Relaxed structures: F-43m ZnTe(110) on P212121 BaSiO3(001)

4 cells of ZnTe(110) on 4 of BaSiO3(001), with [1-1-2] along [110]; the film is strained by +1.1% and −3.8% in the plane and +1.5% along its normal. The learned potential PET-MAD placed the film on the substrate, for up to three pairs of terminations. DFT then relaxed up to 6 Å on each side of the interface, with the rest of the substrate held and the rest of the film rigid, and the same atoms of each slab alone.

The interface (24 Ba, 72 O, 24 Si, 36 Te and 36 Zn atoms), relaxed in r2SCAN+rVV10:
192
Lattice="4.5694 5.5765 0 -9.1388 11.153 0 0 0 50.4" pbc="T T F"
O -1.097 2.272 6.816
O -5.666 7.848 6.816
O -1.097 7.848 6.816
O -5.666 13.425 6.816
Ba 1.258 3.793 7.106
Ba -3.311 9.37 7.106
Ba 1.258 9.37 7.106
Ba -3.311 14.946 7.106
O -1.102 5.154 7.603
O 3.467 5.154 7.603
O -5.672 10.731 7.603
O -1.102 10.731 7.603
Si -0.798 1.128 7.873
Si -5.368 6.704 7.873
Si -0.798 6.704 7.873
Si -5.368 12.281 7.873
O 0.84 1.173 8.253
O -3.729 6.75 8.253
O 0.84 6.75 8.253
O -3.729 12.326 8.253
O -1.443 7.092 9.382
O 3.126 7.092 9.382
O -6.013 12.668 9.382
O -1.443 12.668 9.382
Si -3.067 7.233 9.701
Si 1.502 7.233 9.701
Si -7.636 12.809 9.701
Si -3.067 12.809 9.701
O 1.205 3.227 9.89
O -3.364 8.803 9.89
O 1.205 8.804 9.89
O -3.364 14.38 9.89
Ba -1.025 4.535 10.556
Ba 3.545 4.535 10.556
Ba -5.594 10.111 10.556
Ba -1.025 10.111 10.556
O -3.41 6.241 10.906
O 1.159 6.241 10.906
O -7.98 11.817 10.906
O -3.41 11.817 10.906
O -1.158 3.43 12.94
O -5.727 9.006 12.94
O -1.158 9.006 12.94
O -5.727 14.583 12.94
Ba 1.054 1.756 13.263
Ba -3.515 7.333 13.263
Ba 1.054 7.333 13.263
Ba -3.515 12.909 13.263
O -1.171 6.024 13.851
O 3.398 6.024 13.851
O -5.74 11.601 13.851
O -1.171 11.601 13.851
Si -1.471 4.471 14.114
Si 3.098 4.471 14.114
Si -6.04 10.048 14.114
Si -1.471 10.048 14.114
O -3.093 4.358 14.483
O 1.476 4.358 14.483
O -7.663 9.934 14.483
O -3.093 9.934 14.483
O -0.809 4.007 15.572
O -5.378 9.584 15.572
O -0.809 9.584 15.572
O -5.378 15.16 15.572
Si 0.814 3.893 15.941
Si -3.756 9.47 15.941
Si 0.814 9.47 15.941
Si -3.756 15.046 15.941
O 1.114 2.341 16.204
O -3.456 7.917 16.204
O 1.114 7.917 16.204
O -3.456 13.494 16.204
Ba -1.231 6.609 16.792
Ba 3.339 6.609 16.792
Ba -5.8 12.185 16.792
Ba -1.231 12.185 16.792
O -3.443 4.935 17.115
O 1.127 4.935 17.115
O -8.012 10.512 17.115
O -3.443 10.512 17.115
O -1.013 7.726 19.134
O -5.689 7.751 19.093
O -1.006 2.016 19.291
O -5.896 13.117 19.255
Ba 1.226 9.337 19.429
Ba 1.227 3.752 19.467
Ba -3.268 9.377 19.459
Ba -3.222 15.017 19.514
O -1.13 5.075 19.8
O -1.107 10.74 20.047
O 3.508 4.99 20.151
Si -0.76 6.571 20.213
Si -5.337 6.715 20.262
O -5.551 10.645 20.347
Si 3.78 6.538 20.466
O -3.7 6.817 20.526
Si -5.402 12.241 20.495
O 0.852 6.549 20.643
O -3.795 12.597 20.723
O 0.781 0.971 21.038
O -1.401 6.941 21.688
O -1.393 12.807 21.712
O 3.018 6.955 21.903
Si -3.017 7.12 22.029
O -6.067 12.671 21.991
Si 1.376 7.157 22.099
O 1.126 8.731 22.141
O 1.191 3.346 22.227
Si -3.005 12.83 22.187
Si 1.452 1.771 22.335
O -3.219 8.681 22.316
O -3.26 14.365 22.6
Ba -5.462 15.588 22.94
Ba -1.19 4.415 22.974
Ba -5.334 9.914 22.973
Ba -1.011 10.117 22.966
O -3.376 5.969 23.052
O -3.249 11.59 23.137
O 0.901 6.244 23.341
O -8.148 12.235 23.727
Zn 1.04 6.412 25.27
Zn 1.341 1.643 25.579
Te -4.594 7.323 25.813
Te 1.267 8.903 25.797
Te 2.136 4.21 25.973
Te -5.643 11.394 26.024
Zn -0.558 10.545 26.647
Zn -6.315 9.007 26.676
Te -0.134 1.579 27.914
Te -1.075 5.908 27.903
Zn -1.991 3.468 28.114
Zn -3.172 7.419 28.088
Zn 3.428 4.769 28.178
Te -2.422 9.962 28.256
Zn -4.402 11.711 28.264
Te -3.664 14.199 28.282
Zn 1.214 1.929 30.2
Zn 0.084 6.168 30.232
Te -4.655 7.208 30.283
Te 1.096 8.608 30.269
Te 2.074 4.409 30.357
Zn -6.665 8.901 30.361
Zn -0.9 10.301 30.386
Te -5.887 11.39 30.367
Te -0.125 1.63 32.493
Zn -2.125 3.343 32.493
Zn 3.587 4.737 32.493
Te -1.267 5.812 32.493
Zn -3.267 7.525 32.493
Te -2.409 9.995 32.493
Zn -4.409 11.708 32.493
Te -3.552 14.177 32.493
Zn 1.302 1.949 34.677
Te 2.16 4.418 34.676
Zn 0.16 6.131 34.677
Te -4.694 7.206 34.676
Te 1.018 8.6 34.676
Zn -6.694 8.919 34.677
Zn -0.982 10.314 34.677
Te -5.836 11.389 34.676
Te -0.125 1.63 36.86
Zn -2.125 3.343 36.86
Zn 3.587 4.737 36.86
Te -1.267 5.812 36.86
Zn -3.267 7.525 36.86
Te -2.409 9.995 36.86
Zn -4.409 11.708 36.86
Te -3.552 14.177 36.86
Zn 1.313 1.949 39.01
Zn 0.171 6.131 39.01
Zn -6.683 8.919 39.01
Zn -0.971 10.314 39.01
Te 2.177 4.421 39.06
Te -4.677 7.209 39.06
Te 1.035 8.603 39.06
Te -5.819 11.391 39.06
Te -0.131 1.622 41.183
Te -1.273 5.804 41.183
Te -2.415 9.986 41.183
Te -3.558 14.169 41.183
Zn -2.149 3.332 41.308
Zn 3.563 4.726 41.308
Zn -3.291 7.515 41.308
Zn -4.434 11.697 41.308
Zn 0.616 6.233 42.882
Zn -6.238 9.021 42.882
Zn -0.527 10.415 42.882
Zn -7.381 13.204 42.882
Te 2.334 4.454 43.612
Te -4.52 7.242 43.612
Te 1.192 8.636 43.612
Te -5.662 11.424 43.612

The strained slab of F-43m ZnTe(110) alone (36 Te and 36 Zn atoms), relaxed in r2SCAN+rVV10:
72
Lattice="4.5694 5.5765 0 -9.1388 11.153 0 0 0 32" pbc="T T F"
Te 2.339 4.463 7.064
Te -4.516 7.251 7.066
Te 1.197 8.645 7.064
Te -5.658 11.435 7.063
Zn 0.621 6.243 7.796
Zn -6.234 9.032 7.796
Zn -0.522 10.424 7.795
Zn -7.376 13.215 7.795
Zn -2.146 3.345 9.372
Zn 3.565 4.739 9.373
Zn -3.287 7.529 9.371
Zn -4.432 11.711 9.372
Te -0.129 1.633 9.494
Te -1.27 5.817 9.495
Te -2.413 10.002 9.495
Te -3.555 14.182 9.495
Te 2.177 4.424 11.618
Te -4.676 7.214 11.616
Te 1.036 8.608 11.617
Te -5.819 11.396 11.618
Zn 1.315 1.953 11.666
Zn 0.174 6.136 11.666
Zn -6.68 8.925 11.666
Zn -0.968 10.319 11.666
Te -0.127 1.632 13.817
Zn -2.127 3.345 13.817
Zn 3.585 4.74 13.817
Te -1.269 5.815 13.817
Zn -3.269 7.528 13.817
Te -2.411 9.997 13.817
Zn -4.411 11.71 13.817
Te -3.554 14.179 13.817
Zn 1.301 1.951 16.001
Te 2.158 4.42 16
Zn 0.158 6.134 16.001
Te -4.696 7.209 16
Te 1.016 8.603 16
Zn -6.696 8.922 16.001
Zn -0.984 10.316 16.001
Te -5.838 11.391 16
Te -0.127 1.632 18.184
Zn -2.127 3.345 18.184
Zn 3.585 4.74 18.184
Te -1.269 5.815 18.184
Zn -3.269 7.528 18.184
Te -2.411 9.997 18.184
Zn -4.411 11.71 18.184
Te -3.554 14.179 18.184
Zn 1.312 1.951 20.335
Zn 0.169 6.134 20.335
Zn -6.685 8.922 20.335
Zn -0.973 10.316 20.335
Te 2.175 4.423 20.384
Te -4.679 7.211 20.384
Te 1.033 8.605 20.384
Te -5.821 11.394 20.384
Te -0.133 1.624 22.507
Te -1.275 5.807 22.507
Te -2.417 9.989 22.507
Te -3.56 14.171 22.507
Zn -2.151 3.335 22.632
Zn 3.561 4.729 22.632
Zn -3.293 7.517 22.632
Zn -4.436 11.7 22.632
Zn 0.614 6.236 24.206
Zn -6.24 9.024 24.206
Zn -0.528 10.418 24.206
Zn -7.383 13.206 24.206
Te 2.332 4.456 24.937
Te -4.522 7.244 24.937
Te 1.19 8.638 24.937
Te -5.664 11.427 24.937
